Relaxed point defects in SnGe4O9 (C2)

Each is one defect in a periodic cell, named by the atoms that it adds and removes. Nearby atoms may have rearranged, and its site needn't be the most stable one. Unless it was free, the lattice is the bulk crystal's, which may come from another functional.

One interstitial Sn atom (Ge20O45Sn6, charge +3, atomic moments summing to 0.9 μB), loosely relaxed in r2SCAN:
71
Lattice="0.254 -5.7523 -8.4345 0.254 5.7523 -8.4345 9.3578 0 -4.1571" pbc="T T T"
O 8.977 -1.994 -17.531
O 5.517 1.069 -17.361
Sn 0.665 -0.064 -16.822
Sn 7.911 -0.088 -16.821
O 2.948 0.916 -16.458
O 6.842 -1.991 -16.192
Ge 5.241 -2.191 -15.472
Ge 8.97 3.353 -15.519
O 8.792 -3.549 -15.146
O 4.769 2.074 -15.094
O 1.807 -0.737 -14.781
Ge 3.181 0.51 -14.756
O 4.733 -0.642 -14.715
O 9.13 -0.824 -14.581
O 1.75 2.014 -14.308
O 8.696 2.16 -14.266
Ge 8.567 -2.365 -13.869
Ge 4.961 3.39 -13.935
O 6.882 -1.984 -13.337
O 3.567 0.824 -13.024
Sn 5.573 -0.187 -12.77
Ge 5.852 -3.527 -12.709
O 2.212 -2.867 -12.687
Ge 9.495 2.273 -12.625
O 5.98 2.757 -12.633
Ge 2.37 2.225 -12.487
O 9.383 -2.918 -12.402
O 4.785 -2.013 -12.041
O 8.364 0.949 -11.98
O 1.048 1.03 -11.976
O 8.54 3.704 -11.864
Ge 3.169 -2.323 -11.325
Ge 6.886 3.409 -11.27
O 6.637 -3.681 -11.006
O 3.256 2.204 -10.847
O 2.751 -0.799 -10.568
Ge 5.007 -5.402 -10.513
Ge 1.265 0.143 -10.478
Ge 8.664 0.118 -10.467
O 6.391 4.933 -10.498
O 3.48 5.045 -10.483
O 7.126 -0.836 -10.277
O 3.229 -3.63 -10.183
O 6.699 2.175 -9.992
Ge 6.662 -2.52 -9.695
Ge 2.94 3.518 -9.734
Sn 5.306 0.431 -9.625
O 1.299 3.757 -9.096
O 5.133 -1.989 -8.983
O 8.922 1.024 -8.992
O 1.492 1.023 -8.944
Ge 3.913 -3.407 -8.46
O 7.891 -2.985 -8.535
Ge 7.75 2.291 -8.36
O 3.867 2.966 -8.301
O 2.788 -2.031 -7.891
O 6.422 0.966 -7.868
Sn 2.884 0.864 -7.226
Ge 1.287 -2.444 -7.102
O 1.219 2.231 -6.822
O 8.205 -0.822 -6.438
O 0.778 -0.898 -6.348
O 5.245 -0.879 -6.252
Ge 6.707 0.106 -6.313
O 4.664 2.252 -5.913
Ge 1.01 3.506 -5.581
O 6.906 1.073 -4.877
O 3.145 -2.024 -4.721
Sn 2.167 -0.141 -4.032
O 4.415 0.88 -3.734
O 1.023 -2.062 -3.489

One interstitial Sn atom (Ge20O45Sn6, charge +1, atomic moments summing to 0.6 μB), loosely relaxed in r2SCAN:
71
Lattice="0.254 -5.7523 -8.4345 0.254 5.7523 -8.4345 9.3578 0 -4.1571" pbc="T T T"
O 8.978 -2.012 -17.528
O 5.487 1.06 -17.348
Sn 7.889 -0.131 -16.824
O 2.935 0.98 -16.406
O 6.866 -1.996 -16.146
Ge 5.232 -2.173 -15.47
Ge 8.959 3.305 -15.495
O 8.84 -3.598 -15.19
O 4.808 2.117 -15.095
O 1.778 -0.72 -14.77
O 4.71 -0.647 -14.74
Ge 3.207 0.466 -14.735
O 9.135 -0.876 -14.595
O 1.663 2.02 -14.3
O 8.709 2.142 -14.214
Ge 8.581 -2.439 -13.908
O 6.928 -2.069 -13.353
O 3.536 0.885 -13.037
Ge 5.861 -3.526 -12.717
O 2.204 -2.833 -12.67
Sn 5.799 -0.074 -12.698
Ge 9.578 2.248 -12.586
O 6.011 2.894 -12.632
O 9.446 -2.957 -12.458
Ge 2.339 2.228 -12.514
O 4.826 -2.018 -12.054
O 1.027 1.031 -11.953
O 8.389 0.986 -11.943
O 8.586 3.717 -11.859
Ge 3.225 -2.315 -11.345
Ge 6.933 3.443 -11.242
O 6.607 -3.724 -10.979
O 3.252 2.235 -10.865
O 2.75 -0.792 -10.587
Ge 5.024 -5.372 -10.527
Ge 1.238 0.13 -10.46
Ge 8.637 0.07 -10.475
O 6.44 4.991 -10.494
O 3.512 5.069 -10.49
O 7.176 -0.94 -10.415
O 3.212 -3.599 -10.165
O 6.664 2.242 -9.979
Ge 6.638 -2.503 -9.708
Ge 2.97 3.557 -9.744
Sn 4.874 0.494 -9.607
O 1.316 3.762 -9.125
O 5.1 -1.995 -9.008
O 8.923 1.016 -9.031
O 1.507 0.972 -8.932
O 7.785 -2.992 -8.467
Ge 3.92 -3.394 -8.445
Ge 7.713 2.248 -8.385
O 3.938 3.038 -8.361
Sn 0.391 5.654 -8.383
O 2.786 -1.992 -7.854
O 6.436 0.963 -7.872
Ge 1.275 -2.465 -7.097
Sn 3.07 0.651 -7.123
O 1.289 2.269 -6.846
O 8.182 -0.872 -6.4
O 0.736 -0.952 -6.315
O 5.213 -0.839 -6.267
Ge 6.715 0.111 -6.346
O 4.666 2.245 -5.929
Ge 1.009 3.489 -5.598
Ge 4.688 -2.331 -5.489
O 6.897 1.027 -4.867
O 3.117 -2.006 -4.732
Sn 2.089 -0.078 -4.086
O 4.4 0.899 -3.745
O 0.983 -2.08 -3.503

O in place of one Ge atom (Ge19O46Sn5, charge +2), loosely relaxed in r2SCAN:
70
Lattice="0.254 -5.7523 -8.4345 0.254 5.7523 -8.4345 9.3578 0 -4.1571" pbc="T T T"
O 8.821 -1.887 -17.464
O 5.313 0.898 -17.311
Sn 7.581 -0.054 -16.912
Sn 0.891 -0.09 -16.634
O 2.882 0.742 -16.431
O 6.647 -1.918 -16.307
Ge 5.071 -2.144 -15.519
Ge 8.918 3.472 -15.488
O 4.775 2.014 -15.092
O 4.68 -0.659 -14.696
O 1.634 -0.589 -14.724
Ge 3.285 0.485 -14.667
O 9.408 -1.246 -14.369
O 1.929 2.067 -14.389
O 8.672 2.327 -14.179
Ge 1.086 -2.175 -13.97
Ge 8.69 -2.779 -13.815
O 7.17 -2.165 -13.078
O 9.572 -4.004 -12.871
O 3.489 0.819 -12.945
O 6.214 3.001 -12.851
Ge 5.833 -3.476 -12.77
O 2.102 -2.709 -12.629
Ge 9.605 2.309 -12.596
Sn 6.305 -0.091 -12.493
Ge 2.342 2.155 -12.458
O 4.845 -1.985 -12.102
O 8.518 0.914 -11.933
O 0.98 0.993 -11.918
O 8.575 4.107 -11.906
Ge 3.245 -2.226 -11.379
Ge 6.884 3.705 -11.387
O 6.29 -3.709 -10.896
O 3.248 2.313 -10.892
Ge 4.797 -5.174 -10.604
O 6.186 5.123 -10.569
O 7.455 -0.959 -10.488
O 2.826 -0.786 -10.457
Ge 1.251 0.071 -10.418
Ge 8.932 0.236 -10.339
O 6.675 2.377 -10.257
O 3.288 -3.614 -10.238
Ge 2.911 3.599 -9.79
Ge 6.61 -2.358 -9.707
O 1.27 3.967 -9.16
O 5.009 -2.012 -8.969
O 1.511 1.134 -9.043
O 8.793 1.218 -8.925
Ge 7.403 2.347 -8.574
Ge 3.841 -3.523 -8.435
O 7.687 -2.891 -8.41
O 3.751 3.098 -8.363
Sn 4.111 0.072 -8.24
O 6.219 0.916 -8.068
O 2.752 -2.189 -7.585
O 1.529 -2.648 -6.986
O 7.936 2.015 -6.77
O 1.091 2.419 -6.817
O 5.299 -0.829 -6.471
O 8.252 -0.665 -6.446
Ge 6.795 0.377 -6.43
O 4.809 2.247 -5.992
O 1.27 -0.278 -5.868
Ge 4.787 -2.305 -5.633
O 3.291 -2.008 -4.711
O 6.657 0.842 -4.719
Sn 2.309 -0.355 -4.201
O 4.064 0.883 -3.901
O 0.983 -2.02 -3.587
O 2.993 -0.571 -2.2

O in place of one Ge atom (Ge19O46Sn5, charge -2), loosely relaxed in r2SCAN:
70
Lattice="0.254 -5.7523 -8.4345 0.254 5.7523 -8.4345 9.3578 0 -4.1571" pbc="T T T"
O 8.833 -1.801 -17.471
O 5.434 0.863 -17.38
Sn 0.639 -0.046 -16.838
Sn 7.763 -0.01 -16.782
O 2.968 0.87 -16.291
O 6.729 -1.925 -16.091
Ge 5.1 -2.339 -15.476
Ge 8.895 3.392 -15.484
O 8.714 -3.537 -15.243
O 5.076 2.097 -15.159
O 4.527 -0.888 -14.701
O 1.571 -0.708 -14.668
Ge 3.115 0.2 -14.663
O 9.078 -0.802 -14.604
O 1.479 2.045 -14.326
O 8.769 2.219 -14.184
Ge 8.611 -2.381 -13.928
O 7.016 -2.061 -13.2
O 3.484 0.918 -13.111
O 6.109 3.057 -12.71
Ge 5.912 -3.537 -12.639
O 2.039 -2.703 -12.561
Ge 2.25 2.187 -12.605
Sn 6.074 -0.158 -12.347
O 4.773 -2.069 -12.037
O 0.954 0.95 -12.043
O 8.656 3.895 -11.888
O 8.282 1.462 -11.691
Ge 3.191 -2.396 -11.293
Ge 7.017 3.497 -11.275
O 6.694 -3.636 -10.927
O 3.047 2.09 -10.922
Ge 4.98 -5.522 -10.578
O 3.591 4.869 -10.564
O 6.545 5.1 -10.599
O 2.69 -0.873 -10.462
O 6.788 -0.752 -10.511
Ge 1.219 0.183 -10.491
O 8.732 0.78 -10.511
O 3.12 -3.679 -10.103
O 6.507 2.434 -9.99
Ge 6.601 -2.299 -9.783
Ge 3.024 3.411 -9.784
O 8.999 1.604 -9.338
O 1.391 3.811 -9.176
O 4.986 -2.127 -9.028
O 1.417 0.923 -8.916
Ge 3.957 -3.605 -8.401
O 0.305 -2.856 -8.439
O 7.629 -2.804 -8.421
Sn 3.956 -0.248 -8.426
Ge 0.376 2.364 -8.396
Ge 7.499 2.406 -8.439
O 3.951 2.827 -8.423
O 6.492 0.937 -7.933
O 2.919 -2.135 -7.781
Ge 1.303 -2.377 -7.049
O 1.407 2.432 -6.874
O 5.21 -0.83 -6.355
O 8.171 -0.786 -6.369
O 1.039 -0.871 -6.274
Ge 6.687 0.228 -6.337
O 4.879 2.093 -5.905
Ge 4.714 -2.366 -5.552
Ge 0.814 3.415 -5.549
O 3.126 -2.084 -4.797
O 6.953 0.978 -4.774
Sn 1.837 -0.215 -4.496
O 4.418 0.945 -3.707
O 0.901 -2.084 -3.603

O in place of one Ge atom (Ge19O46Sn5, charge -4), loosely relaxed in r2SCAN:
70
Lattice="0.254 -5.7523 -8.4345 0.254 5.7523 -8.4345 9.3578 0 -4.1571" pbc="T T T"
O 5.429 0.97 -17.464
O 9.102 -2.041 -17.146
Sn 8.145 -0.087 -16.756
O 3.031 1.069 -16.324
O 6.845 -2.149 -16.158
Ge 9.058 3.418 -15.274
O 5.127 2.232 -15.23
O 8.859 -3.594 -14.986
O 2.024 -0.951 -15.017
O 4.882 -0.768 -14.844
O 9.098 -0.749 -14.762
Ge 3.396 0.207 -14.841
O 9.055 1.74 -14.807
Ge 8.63 -2.233 -13.923
O 3.521 1.063 -13.321
O 7.002 -1.949 -13.248
O 2.33 -2.653 -12.893
Ge 2.136 2.198 -12.802
Ge 5.965 -3.492 -12.53
O 8.177 2.281 -12.525
Sn 6.025 -0.141 -12.366
O 1.123 0.672 -12.378
O 5.709 3.187 -12.385
O 8.165 0.861 -12.244
O 4.875 -2.041 -11.951
Ge 3.166 -2.271 -11.408
Ge 7.196 3.362 -11.33
O 8.75 4.339 -11.206
O 2.764 2.083 -10.962
O 6.938 -3.444 -10.915
O 2.715 -0.712 -10.678
O 3.476 4.858 -10.561
Ge 4.998 -5.712 -10.502
O 7.274 -0.671 -10.529
Ge 1.116 0.528 -10.548
Ge 8.761 0.654 -10.489
O 6.361 4.679 -10.341
O 3.013 -3.476 -10.139
O 7.276 2.054 -10.055
Ge 2.78 3.427 -9.789
Ge 6.757 -2.189 -9.689
O 1.109 3.882 -9.49
O 5.057 -2.009 -9.166
O 1.618 0.649 -8.871
Sn 3.605 -0.017 -8.751
O 8.913 0.732 -8.671
Ge 4.01 -3.435 -8.526
O 0.264 -2.634 -8.406
O 3.768 3.017 -8.366
Sn 0.332 5.657 -8.44
O 7.595 -2.464 -8.196
Ge 7.781 2.175 -8.201
O 2.899 -1.935 -7.827
O 6.477 0.944 -7.734
Ge 1.301 -2.195 -7.081
Ge 4.957 3.358 -7.075
O 0.764 1.913 -6.491
O 0.766 -0.672 -6.318
O 5.06 -0.764 -6.158
Ge 6.574 0.133 -6.192
O 0.999 -3.537 -5.993
O 7.951 -1.032 -5.927
O 4.816 2.18 -5.799
Ge 0.815 3.505 -5.753
Ge 4.644 -2.361 -5.5
O 2.951 -2.077 -4.989
O 6.931 1.006 -4.699
Sn 1.783 -0.05 -4.372
O 0.865 -1.995 -3.732
O 4.537 0.952 -3.547

O in place of one Ge atom (Ge19O46Sn5, charge +3, atomic moments summing to 0.9 μB), loosely relaxed in r2SCAN:
70
Lattice="0.254 -5.7523 -8.4345 0.254 5.7523 -8.4345 9.3578 0 -4.1571" pbc="T T T"
O 8.826 -1.893 -17.453
O 5.3 0.881 -17.317
Sn 7.62 -0.063 -16.88
Sn 0.792 -0.109 -16.74
O 2.851 0.741 -16.478
O 6.643 -1.932 -16.333
Ge 5.091 -2.174 -15.502
Ge 8.911 3.494 -15.437
O 4.637 2.095 -15.152
O 1.591 -0.56 -14.784
O 4.653 -0.685 -14.715
Ge 3.264 0.423 -14.747
O 9.432 -1.243 -14.436
O 8.675 2.305 -14.161
Ge 1.088 -2.141 -13.987
Ge 8.733 -2.749 -13.822
O 3.389 0.913 -13.07
O 7.253 -2.135 -13.022
O 6.157 2.939 -12.819
Ge 5.918 -3.431 -12.729
O 2.154 -2.662 -12.688
Sn 6.444 -0.05 -12.391
Ge 2.32 2.192 -12.404
O 4.891 -1.992 -12.09
O 8.555 0.846 -11.921
O 0.97 1.013 -11.918
O 8.563 4.074 -11.923
Ge 3.274 -2.209 -11.407
Ge 6.888 3.669 -11.386
O 6.31 -3.714 -10.857
O 3.262 2.296 -10.876
Ge 4.851 -5.216 -10.611
O 3.298 5.129 -10.606
O 6.218 5.087 -10.56
O 2.874 -0.746 -10.514
O 7.464 -0.953 -10.446
Ge 1.289 0.075 -10.43
O 3.252 -3.601 -10.269
Ge 8.972 0.244 -10.291
O 6.73 2.319 -10.27
Ge 6.594 -2.346 -9.669
Ge 2.941 3.566 -9.742
O 1.29 3.928 -9.141
O 4.969 -2.015 -8.967
O 1.535 1.12 -9.041
O 8.797 1.189 -8.857
O 0.27 -3.963 -8.719
Ge 7.408 2.334 -8.565
Ge 3.811 -3.558 -8.497
Ge 0.264 2.277 -8.438
O 7.635 -2.843 -8.331
O 3.762 3.005 -8.32
Sn 4.17 0.076 -8.236
O 6.234 0.876 -8.053
O 2.456 -2.214 -7.881
O 1.422 -2.474 -6.971
O 1.039 2.391 -6.79
O 7.893 2.027 -6.737
O 5.316 -0.836 -6.427
Ge 6.805 0.408 -6.378
O 8.284 -0.647 -6.319
O 1.519 -3.545 -6.145
O 4.928 2.226 -5.967
O 1.308 -0.264 -5.831
Ge 4.772 -2.314 -5.614
O 3.218 -2.039 -4.762
O 6.695 0.84 -4.651
Sn 2.347 -0.333 -4.162
O 4.073 0.842 -3.893
O 0.967 -2.02 -3.583

O in place of one Ge atom (Ge19O46Sn5, charge +1, atomic moments summing to 0.8 μB), loosely relaxed in r2SCAN:
70
Lattice="0.254 -5.7523 -8.4345 0.254 5.7523 -8.4345 9.3578 0 -4.1571" pbc="T T T"
O 8.83 -1.884 -17.48
O 5.369 0.943 -17.292
Sn 7.62 -0.037 -16.885
Sn 0.924 -0.101 -16.67
O 2.919 0.723 -16.429
O 6.638 -1.903 -16.316
Ge 5.088 -2.167 -15.487
Ge 8.898 3.471 -15.486
O 4.758 2.05 -15.061
O 4.66 -0.68 -14.675
O 1.635 -0.601 -14.743
Ge 3.278 0.493 -14.655
O 9.414 -1.266 -14.403
O 1.927 2.028 -14.39
O 8.654 2.331 -14.184
Ge 8.694 -2.797 -13.831
O 7.205 -2.174 -13.054
O 3.5 0.839 -12.934
O 6.153 3.085 -12.822
Ge 5.882 -3.524 -12.689
O 2.147 -2.671 -12.658
Ge 9.592 2.306 -12.607
Sn 6.214 -0.114 -12.539
Ge 2.345 2.182 -12.442
O 4.886 -1.982 -12.051
O 8.413 1.001 -11.97
O 0.997 0.968 -11.931
O 8.598 4.085 -11.935
Ge 3.27 -2.249 -11.368
Ge 6.909 3.722 -11.375
O 3.234 2.284 -10.861
O 6.431 -3.676 -10.846
Ge 4.851 -5.228 -10.568
O 3.406 5.119 -10.574
O 7.302 -0.868 -10.5
O 2.836 -0.797 -10.46
O 6.33 5.172 -10.521
Ge 1.26 0.052 -10.43
Ge 8.813 0.239 -10.416
O 3.279 -3.616 -10.216
O 6.628 2.405 -10.247
Ge 2.984 3.595 -9.759
Ge 6.588 -2.316 -9.7
O 1.31 3.958 -9.175
O 1.47 1.092 -9.032
O 8.77 1.231 -8.99
O 0.329 -4.03 -8.851
O 4.991 -1.991 -8.942
Ge 7.394 2.355 -8.585
Ge 3.849 -3.522 -8.43
O 7.672 -2.849 -8.415
O 3.74 3.03 -8.296
Sn 4.098 0.072 -8.226
O 6.209 0.913 -8.07
O 2.72 -2.217 -7.599
O 1.51 -2.742 -7.034
O 7.938 2.026 -6.806
O 1.095 2.397 -6.826
O 8.248 -0.657 -6.467
O 5.269 -0.79 -6.439
Ge 6.792 0.392 -6.425
O 1.031 -0.503 -6.033
O 4.9 2.238 -5.952
Ge 4.703 -2.252 -5.593
Ge 0.841 3.565 -5.551
O 3.185 -1.957 -4.709
O 6.795 0.863 -4.715
Sn 2.039 -0.28 -4.266
O 4.275 0.968 -3.823
O 0.949 -2.074 -3.573

O in place of one Ge atom (Ge19O46Sn5, charge -1, atomic moments summing to 0.9 μB), loosely relaxed in r2SCAN:
70
Lattice="0.254 -5.7523 -8.4345 0.254 5.7523 -8.4345 9.3578 0 -4.1571" pbc="T T T"
O 8.864 -1.912 -17.516
O 5.455 0.884 -17.348
Sn 0.653 -0.028 -16.853
Sn 7.756 -0.019 -16.832
O 2.956 0.877 -16.339
O 6.742 -1.926 -16.134
Ge 5.116 -2.302 -15.479
Ge 8.895 3.378 -15.469
O 8.707 -3.561 -15.256
O 4.96 2.074 -15.105
O 4.563 -0.835 -14.708
O 1.626 -0.654 -14.689
Ge 3.174 0.297 -14.683
O 9.092 -0.821 -14.639
O 8.764 2.213 -14.15
Ge 8.614 -2.386 -13.941
O 7.012 -2.058 -13.223
O 3.47 0.91 -13.071
Ge 5.909 -3.53 -12.662
O 6.123 3.052 -12.711
O 2.03 -2.736 -12.562
Ge 2.254 2.214 -12.586
Sn 6.01 -0.175 -12.395
O 4.759 -2.051 -12.077
O 0.946 0.99 -12.029
O 8.651 3.827 -11.873
O 8.347 1.228 -11.665
Ge 3.191 -2.371 -11.307
Ge 6.988 3.547 -11.27
O 6.647 -3.629 -10.925
O 3.057 2.123 -10.908
Ge 4.961 -5.447 -10.565
O 6.523 5.121 -10.567
O 2.687 -0.861 -10.477
O 6.684 -0.738 -10.508
Ge 1.213 0.19 -10.493
O 8.609 0.553 -10.488
O 3.586 4.917 -10.543
O 3.197 -3.686 -10.145
O 6.561 2.389 -10.034
Ge 6.592 -2.296 -9.769
Ge 3.036 3.446 -9.777
O 8.919 1.287 -9.34
O 1.402 3.818 -9.139
O 5.001 -2.121 -8.977
O 1.415 0.931 -8.911
Ge 3.95 -3.582 -8.405
O 0.274 -2.837 -8.413
O 7.644 -2.81 -8.425
Sn 3.979 -0.218 -8.419
Ge 0.398 2.377 -8.389
Ge 7.495 2.383 -8.449
O 3.943 2.858 -8.406
O 6.476 0.931 -7.935
O 2.901 -2.114 -7.83
Ge 1.308 -2.319 -7.054
O 1.341 2.379 -6.811
O 5.22 -0.84 -6.364
O 8.174 -0.798 -6.354
O 1.128 -0.783 -6.292
Ge 6.698 0.222 -6.337
O 1.276 -3.659 -5.899
O 4.875 2.119 -5.921
Ge 0.896 3.518 -5.563
Ge 4.705 -2.345 -5.531
O 3.132 -2.046 -4.76
O 6.956 0.986 -4.78
Sn 1.862 -0.187 -4.436
O 4.43 0.929 -3.741
O 0.895 -2.068 -3.588

O in place of one Ge atom (Ge19O46Sn5, charge -3, atomic moments summing to 0.8 μB), loosely relaxed in r2SCAN:
70
Lattice="0.254 -5.7523 -8.4345 0.254 5.7523 -8.4345 9.3578 0 -4.1571" pbc="T T T"
Ge 5.268 0.034 -18.927
O 5.469 1.016 -17.479
O 9.09 -2.039 -17.144
Sn 8.173 -0.079 -16.723
O 3.037 1.062 -16.309
O 6.834 -2.147 -16.156
Ge 9.053 3.408 -15.267
O 5.146 2.277 -15.24
O 8.79 -3.606 -14.979
O 2.004 -0.958 -15.023
O 4.853 -0.792 -14.854
Ge 3.372 0.188 -14.824
O 9.141 1.74 -14.755
O 9.222 -0.757 -14.734
Ge 8.657 -2.223 -13.924
O 3.534 1.084 -13.33
O 7.034 -1.941 -13.237
O 2.317 -2.644 -12.896
Ge 2.138 2.204 -12.805
O 8.012 2.239 -12.592
Ge 5.97 -3.502 -12.526
Sn 6.061 -0.14 -12.393
O 1.161 0.651 -12.379
O 5.714 3.434 -12.425
O 8.185 0.831 -12.264
O 4.892 -2.043 -11.961
Ge 3.194 -2.296 -11.433
Ge 7.177 3.385 -11.336
O 8.742 4.321 -11.232
O 6.924 -3.429 -10.902
O 2.742 2.075 -10.949
O 2.818 -0.709 -10.673
O 7.263 -0.659 -10.507
Ge 1.209 0.567 -10.546
Ge 8.735 0.687 -10.483
O 3.486 4.856 -10.489
O 6.375 4.681 -10.285
O 3.028 -3.445 -10.114
O 7.264 2.057 -10.076
Ge 2.776 3.415 -9.754
Ge 6.774 -2.175 -9.675
O 1.101 3.879 -9.48
O 5.046 -1.93 -9.131
Sn 3.624 -0.235 -8.762
O 1.768 0.652 -8.835
O 8.892 0.743 -8.665
Ge 4.015 -3.472 -8.501
Sn 0.301 5.653 -8.455
O 0.304 -2.671 -8.428
O 3.784 2.89 -8.374
O 7.599 -2.577 -8.199
Ge 7.752 2.186 -8.211
O 2.882 -1.934 -7.801
O 6.433 0.939 -7.778
Ge 1.256 -2.185 -7.061
Ge 4.947 3.341 -7.082
O 0.74 1.929 -6.514
O 0.742 -0.653 -6.322
O 4.985 -0.714 -6.29
Ge 6.533 0.155 -6.212
O 0.994 -3.54 -5.99
O 7.905 -1.041 -5.964
O 4.848 2.164 -5.797
Ge 0.792 3.51 -5.757
Ge 4.621 -2.296 -5.534
O 2.93 -2.061 -4.992
O 6.906 0.958 -4.683
Sn 1.745 -0.043 -4.344
O 0.848 -1.996 -3.736
O 4.521 0.961 -3.525

O in place of one Sn atom (Ge20O46Sn4, charge -2), loosely relaxed in r2SCAN:
70
Lattice="0.254 -5.7523 -8.4345 0.254 5.7523 -8.4345 9.3578 0 -4.1571" pbc="T T T"
Sn 8.572 0.21 -17.972
O 8.91 -2.063 -17.492
O 5.47 1.051 -17.362
O 2.956 1.016 -16.257
O 6.794 -2.027 -16.176
Ge 5.215 -2.241 -15.478
Ge 8.941 3.386 -15.432
O 5.111 2.288 -15.209
O 9.184 -0.978 -14.733
O 4.787 -0.676 -14.711
Ge 3.258 0.309 -14.694
O 8.596 2.168 -14.229
O 2.036 -0.747 -13.996
Ge 8.572 -2.428 -13.94
O 6.966 -2.019 -13.271
O 3.645 1.202 -13.217
Ge 5.86 -3.505 -12.658
Sn 5.87 -0.11 -12.661
O 5.956 2.967 -12.685
O 2.043 -3.027 -12.635
Ge 2.314 2.311 -12.579
O 9.533 -2.905 -12.544
O 4.781 -2.029 -12.045
O 8.339 1.023 -12.023
O 1.02 1.085 -11.996
O 8.42 3.79 -11.983
Ge 3.147 -2.403 -11.415
Ge 6.775 3.441 -11.23
O 9.297 4.691 -11.228
O 3.25 2.28 -10.972
O 6.675 -3.588 -10.932
O 2.75 -0.833 -10.703
Ge 1.239 0.082 -10.57
O 6.353 5.035 -10.577
Ge 4.856 -5.418 -10.476
O 7.14 -0.834 -10.507
Ge 8.618 0.184 -10.514
O 3.402 5.026 -10.483
O 3.181 -3.591 -10.113
O 6.578 2.197 -10.046
Ge 6.643 -2.343 -9.698
Ge 2.89 3.471 -9.742
O 1.22 3.62 -9.268
O 5.055 -1.937 -9.015
O 1.458 0.863 -9.026
O 8.796 1.024 -9
O 7.773 -2.853 -8.457
Ge 0.29 2.192 -8.527
Ge 3.942 -3.452 -8.393
Ge 7.535 2.304 -8.428
O 3.81 3.093 -8.302
Sn 4.198 -0.006 -8.241
O 6.329 0.935 -7.873
O 2.845 -2.005 -7.785
Ge 1.25 -2.393 -7.101
O 1.137 2.214 -6.864
O 8.296 2.019 -6.694
O 8.205 -0.768 -6.467
O 0.721 -0.849 -6.347
O 5.25 -0.707 -6.288
Ge 6.849 0.311 -6.284
O 4.734 2.226 -5.873
O 1.156 -3.6 -5.825
Ge 0.921 3.456 -5.654
Ge 4.668 -2.236 -5.56
O 3.06 -1.89 -4.872
O 6.878 1.003 -4.686
Sn 1.923 -0.07 -4.113
O 4.355 0.973 -3.664
O 0.938 -2.015 -3.558

O in place of one Sn atom (Ge20O46Sn4, charge -4), loosely relaxed in r2SCAN:
70
Lattice="0.254 -5.7523 -8.4345 0.254 5.7523 -8.4345 9.3578 0 -4.1571" pbc="T T T"
O 8.941 -2.106 -17.43
O 5.449 0.904 -17.34
Sn 8.126 -0.134 -16.807
O 2.952 0.944 -16.367
O 6.744 -1.992 -16.241
Ge 5.146 -2.226 -15.509
Ge 8.974 3.368 -15.408
O 8.513 -3.691 -15.068
O 5.122 2.128 -15.139
O 8.845 -0.855 -14.922
O 4.571 -0.723 -14.736
Ge 2.932 0.371 -14.718
O 1.632 -0.783 -14.498
O 1.703 2.003 -14.323
O 8.564 2.211 -14.186
Ge 8.717 -2.454 -13.745
O 6.999 -2.081 -13.256
O 3.554 0.871 -13.113
Sn 5.714 -0.097 -12.841
Ge 5.867 -3.513 -12.686
O 6.018 2.905 -12.702
O 2.095 -2.905 -12.551
Ge 2.296 2.12 -12.505
O 9.177 -3.418 -12.208
O 4.789 -2.01 -12.075
O 8.456 0.89 -12.027
O 1.019 0.909 -11.886
O 8.598 3.625 -11.767
Ge 3.208 -2.33 -11.314
Ge 6.937 3.4 -11.29
O 3.306 2.247 -10.974
O 6.493 -3.687 -10.893
O 2.812 -0.739 -10.681
O 6.36 4.938 -10.618
Ge 4.973 -5.46 -10.538
O 7.158 -0.9 -10.458
Ge 8.67 0.066 -10.51
O 3.437 5.004 -10.532
Ge 1.129 -0.105 -10.319
O 3.214 -3.569 -10.081
O 6.63 2.193 -10.055
Ge 2.88 3.446 -9.772
Ge 6.686 -2.419 -9.693
O 1.231 3.699 -9.257
O 0.907 -1.589 -9.091
O 1.502 1.065 -9.067
O 5.102 -2.037 -8.959
O 8.83 0.998 -9.025
Ge 3.984 -3.556 -8.359
O 7.798 -2.912 -8.431
Ge 7.54 2.236 -8.438
Ge 0.257 2.281 -8.435
O 3.836 3.015 -8.367
Sn 4.106 -0.155 -8.248
O 6.324 0.935 -7.873
O 2.941 -2.128 -7.628
Ge 1.172 -2.524 -7.31
O 1.261 2.164 -6.803
O 8.248 -0.743 -6.56
O 0.683 -1.084 -6.297
O 5.296 -0.795 -6.344
Ge 6.877 0.311 -6.302
O 4.748 2.227 -5.904
Ge 4.722 -2.299 -5.567
Ge 0.936 3.343 -5.574
O 3.155 -2.006 -4.788
O 6.781 0.883 -4.673
Sn 2.095 -0.228 -4.109
O 4.31 0.967 -3.694
O 0.976 -2.138 -3.561
